Relaxed crystal structures

CaLaNi3 (Aem2), relaxed in r2SCAN:
{"group": "Aem2", "cell": {"a": 7.556, "b": 4.983, "c": 9.763}, "sites": [["La", "4c", 0.8365, 0.25, 0.154], ["Ca", "4c", 0.6484, 0.25, 0.845], ["Ni", "4c", 0.2517, 0.25, 0.003], ["Ni", "4a", 0, 0, 0.411], ["Ni", "4b", 0.5, 0, 0.5921]]}

Ca2La2Ni6H (Cm), no spin, relaxed in r2SCAN:
{"group": "Cm", "cell": {"a": 9.743, "b": 4.973, "c": 7.685, "beta": 90.41}, "sites": [["La", "2a", 0.154, 0, 0.8365], ["La", "2a", 0.6582, 0, 0.167], ["Ca", "2a", 0.8429, 0, 0.6395], ["Ca", "2a", 0.3458, 0, 0.3452], ["Ni", "2a", 0.0076, 0, 0.2446], ["Ni", "2a", 0.5025, 0, 0.743], ["Ni", "4b", 0.4135, 0.2502, -0.0128], ["Ni", "4b", 0.5883, 0.2506, 0.5017], ["H", "2a", 0.161, 0, 0.1545]]}

LaYNi3 (Aem2), relaxed in r2SCAN:
{"group": "Aem2", "cell": {"a": 7.615, "b": 5.026, "c": 9.482}, "sites": [["La", "4c", 0.843, 0.25, 0.156], ["Y", "4c", 0.6499, 0.25, 0.8454], ["Ni", "4c", 0.2596, 0.25, -0.0094], ["Ni", "4a", 0, 0, 0.4054], ["Ni", "4b", 0.5, 0, 0.5937]]}

La2Ni3 (P-3m1), relaxed in PBE:
{"group": "P-3m1", "cell": {"a": 4.128, "c": 7.873}, "sites": [["La", "2d", "1/3", "2/3", 0.7203], ["Ni", "1a", 0, 0, 0], ["Ni", "2d", "1/3", "2/3", 0.0597]]}

La3Ni4 (Immm), relaxed in r2SCAN:
{"group": "Immm", "cell": {"a": 4.003, "b": 18.048, "c": 4.113}, "sites": [["La", "2a", 0, 0, 0], ["La", "4h", 0, 0.1791, 0.5], ["Ni", "4g", 0, 0.4345, 0], ["Ni", "4h", 0, 0.3615, 0.5]]}

La6Ni8H (C2), no spin, relaxed in r2SCAN:
{"group": "C2", "cell": {"a": 5.694, "b": 18.885, "c": 5.681, "beta": 90.83}, "sites": [["La", "2a", 0, -0.0022, 0], ["La", "2b", 0, 0.5, 0.5], ["La", "4c", 0.2387, 0.1771, 0.7618], ["La", "4c", 0.2578, 0.8206, 0.7574], ["Ni", "2a", 0, 0.4369, 0], ["Ni", "2a", 0, 0.5611, 0], ["Ni", "2b", 0, 0.9384, 0.5], ["Ni", "2b", 0, 0.062, 0.5], ["Ni", "4c", 0.254, 0.3704, 0.7448], ["Ni", "4c", 0.241, 0.6274, 0.742], ["H", "2a", 0, 0.2471, 0]]}

La3Ni4 (R-3m), relaxed in PBE:
{"group": "R-3m", "cell": {"a": 4.112, "c": 33.733}, "sites": [["La", "3a", 0, 0, 0], ["La", "6c", 0, 0, 0.1137], ["Ni", "6c", 0, 0, 0.395], ["Ni", "6c", 0, 0, 0.2715]]}

LaYNi3 (R-3m), relaxed in PBE:
{"group": "R-3m", "cell": {"a": 4.052, "c": 44.278}, "sites": [["La", "6c", 0, 0, 0.0458], ["Y", "6c", 0, 0, 0.1308], ["Ni", "6c", 0, 0, 0.3333], ["Ni", "6c", 0, 0, 0.4265], ["Ni", "6c", 0, 0, 0.2396]]}

La3Ni4 (R-3m), relaxed in r2SCAN:
{"group": "R-3m", "cell": {"a": 4.076, "c": 33.99}, "sites": [["La", "3a", 0, 0, 0], ["La", "6c", 0, 0, 0.113], ["Ni", "6c", 0, 0, 0.3946], ["Ni", "6c", 0, 0, 0.272]]}
